Cs3Ag3As2 (R-3m)

This crystal was built from Cs3Ag3P2 (R-3m; itself a constructed crystal) by replacing P by As.

We optimised the atoms and lattice with plane-wave r2SCAN in our DFT code, keeping the symmetry. We then ran the hybrid HSE06 (our DFT code) on the result. For comparison we relaxed it with PBEsol (our DFT code) and r2SCAN+D3(BJ)-ATM+SOC (our DFT code).

Computing times, on virtual CPUs of a shared AMD EPYC server
Method | k-points | One run
r2SCAN (our DFT code) | 5×5×5 | 47 s on 1 CPU
PBEsol (our DFT code) | 5×5×5 | 25 s on 1 CPU
r2SCAN+D3(BJ)-ATM+SOC (our DFT code) | 5×5×5 | 53 s on 2 CPUs
MVS (VASP) | 5×5×5 | not given
HSE06 (our DFT code) | 3×3×3 | 30 s on 2 CPUs
DD-RSH-CAM (our DFT code) | 3×3×3 | 48 s on 2 CPUs
One run is the wall time to compute the 8-atom cell from scratch, at fixed geometry with those k-points, plus any analysis of its bands, orbitals and charges, which differs between methods. One run of DD-RSH-CAM (our DFT code) leaves out the run for its permittivity.

data_Cs3Ag3As2
_symmetry_space_group_name_H-M 'R-3m'
_symmetry_Int_Tables_number 166
_cell_length_a 6.465
_cell_length_b 6.465
_cell_length_c 22.132
_cell_angle_alpha 90
_cell_angle_beta 90
_cell_angle_gamma 120
loop_
_atom_site_label
_atom_site_fract_x
_atom_site_fract_y
_atom_site_fract_z
As1 0 0 0.2447
Ag1 0 0.5 0.5
Cs1 0 0 0
Cs2 0 0 0.4092

Band gap (eV): r2SCAN gives 1.71, HSE06 gives 2.01, PBEsol gives 1.36, r2SCAN+D3(BJ)-ATM+SOC gives 1.67
Formation energy (eV/atom): r2SCAN gives −0.452, PBEsol gives −0.341, r2SCAN+D3(BJ)-ATM+SOC gives −0.441
Volume per atom (Å³): r2SCAN gives 33.38, PBEsol gives 31.67, r2SCAN+D3(BJ)-ATM+SOC gives 32.51
Mean static permittivity: r2SCAN gives 11.3, PBEsol gives 13.0
Bulk modulus (GPa): PBEsol gives 22
Harmonic-mean electron mass (m_e): r2SCAN gives 0.424, PBEsol gives 0.393, r2SCAN+D3(BJ)-ATM+SOC gives 0.398
Harmonic-mean hole mass (m_e): r2SCAN gives 1.04, PBEsol gives 0.95, r2SCAN+D3(BJ)-ATM+SOC gives 1.07

In r2SCAN the gap is indirect; the valence edge is mainly As p; the conduction edge is mainly Cs s, Cs d and Ag p.

At 0 K, r2SCAN finds no imaginary vibration at the zone centre.